Relaxed crystal structures

CsHg2Sb3 (Cmcm), relaxed in r2SCAN:
{"group": "Cmcm", "cell": {"a": 9.44, "b": 11.334, "c": 7.848}, "sites": [["Cs", "4c", 0, 0.1935, 0.25], ["Hg", "8e", 0.2916, 0, 0], ["Sb", "4c", 0, 0.6124, 0.25], ["Sb", "8g", 0.1509, 0.8482, 0.25]]}

KCd4Pb (Cmcm), relaxed in r2SCAN:
{"group": "Cmcm", "cell": {"a": 12.172, "b": 9.917, "c": 5.79}, "sites": [["K", "4c", 0, 0.1815, 0.25], ["Cd", "8e", 0.2595, 0, 0], ["Pb", "4c", 0, 0.5773, 0.25], ["Cd", "8g", 0.204, 0.7582, 0.25]]}

RbCd4Tl (Cmcm), relaxed in r2SCAN:
{"group": "Cmcm", "cell": {"a": 12.315, "b": 9.906, "c": 5.818}, "sites": [["Rb", "4c", 0, 0.1696, 0.25], ["Cd", "8e", 0.2738, 0, 0], ["Tl", "4c", 0, 0.5818, 0.25], ["Cd", "8g", 0.2044, 0.761, 0.25]]}

SrIrZn4 (Cmcm), no spin, relaxed in r2SCAN:
{"group": "Cmcm", "cell": {"a": 10.407, "b": 8.273, "c": 5.221}, "sites": [["Sr", "4c", 0, 0.1859, 0.25], ["Zn", "8e", 0.2887, 0, 0], ["Ir", "4c", 0, 0.5651, 0.25], ["Zn", "8g", 0.1769, 0.7724, 0.25]]}

CaIrZn4 (Cmcm), no spin, relaxed in r2SCAN:
{"group": "Cmcm", "cell": {"a": 10.149, "b": 8.326, "c": 5.106}, "sites": [["Ca", "4c", 0, 0.1987, 0.25], ["Zn", "8e", 0.28, 0, 0], ["Ir", "4c", 0, 0.5603, 0.25], ["Zn", "8g", 0.1742, 0.7713, 0.25]]}

BaIrZn4 (Cmcm), relaxed in r2SCAN:
{"group": "Cmcm", "cell": {"a": 10.745, "b": 8.198, "c": 5.342}, "sites": [["Ba", "4c", 0, 0.174, 0.25], ["Zn", "8e", 0.2998, 0, 0], ["Ir", "4c", 0, 0.5756, 0.25], ["Zn", "8g", 0.1803, 0.7739, 0.25]]}
